Relaxed structures: AlN/In0.125Al0.875N on AlN(0001)

Each layer is strained to the substrate's lattice, and an alloy is one quasirandom cell.

A superlattice of the two layers (Al45In3N48), relaxed in r2SCAN:
96
Lattice="6.204 0 0 -3.102 5.3728 0 0 0 30.2725" pbc="T T T"
N 0 1.764 0.633
N 3.102 1.788 0.614
N -1.569 4.476 0.651
N 1.569 4.476 0.651
Al 1.552 0.891 1.235
Al 4.652 0.891 1.235
Al 0 3.57 1.201
Al 3.102 3.571 1.249
N 1.554 0.892 3.126
N 4.65 0.892 3.126
N 0 3.574 3.107
N 3.102 3.572 3.134
Al 0 1.788 3.713
Al 3.102 1.784 3.726
Al -1.547 4.47 3.713
Al 1.547 4.47 3.713
N 0 1.787 5.607
N 3.102 1.786 5.616
N -1.55 4.472 5.607
N 1.55 4.472 5.607
Al 1.55 0.89 6.203
Al 4.654 0.89 6.203
Al 0 3.577 6.203
Al 3.102 3.579 6.201
N 1.549 0.891 8.095
N 4.655 0.891 8.095
N 0 3.578 8.096
N 3.102 3.581 8.095
Al 0 1.789 8.692
Al 3.102 1.788 8.682
Al -1.55 4.473 8.692
Al 1.55 4.473 8.692
N 0 1.79 10.585
N 3.102 1.789 10.569
N -1.549 4.474 10.586
N 1.549 4.474 10.586
Al 1.556 0.896 11.171
Al 4.648 0.896 11.171
Al 0 3.579 11.19
Al 3.102 3.574 11.172
N 1.561 0.899 13.058
N 4.643 0.899 13.058
N 0 3.58 13.096
N 3.102 3.57 13.059
Al 0 1.769 13.655
Al 3.102 1.789 13.685
Al -1.568 4.487 13.655
Al 1.568 4.487 13.655
N 0 1.651 15.529
N -1.67 4.548 15.528
N 1.67 4.548 15.528
N 3.102 1.79 15.611
Al 1.541 0.891 16.208
Al 4.663 0.891 16.208
Al 3.102 3.594 16.201
In 0 3.581 16.259
N 1.544 0.896 18.132
N 4.66 0.896 18.132
N 3.102 3.591 18.118
N 0 3.584 18.37
Al 3.102 1.799 18.729
Al 0 1.77 18.812
Al -1.576 4.49 18.796
Al 1.576 4.49 18.796
N 3.102 1.806 20.628
N 0 1.784 20.714
N -1.573 4.488 20.68
N 1.573 4.488 20.68
Al 1.574 0.899 21.268
Al 4.63 0.899 21.268
Al 0 3.609 21.25
Al 3.102 3.579 21.292
N 1.681 0.846 23.135
N 4.523 0.846 23.135
N 0 3.73 23.148
N 3.102 3.576 23.206
Al 3.102 1.79 23.84
Al -1.557 4.5 23.793
Al 1.557 4.5 23.793
In 0 1.789 23.868
N -1.671 4.565 25.692
N 1.672 4.565 25.692
N 3.102 1.794 25.795
N 0 1.669 25.968
Al 3.102 3.603 26.387
Al 1.566 0.884 26.46
Al 4.638 0.884 26.46
In 0 3.646 26.504
N 3.102 3.582 28.335
N 1.564 0.872 28.377
N 4.64 0.872 28.377
N 0 3.577 28.611
Al 0 1.751 29.008
Al 3.102 1.787 28.98
Al -1.574 4.476 29.04
Al 1.574 4.476 29.04
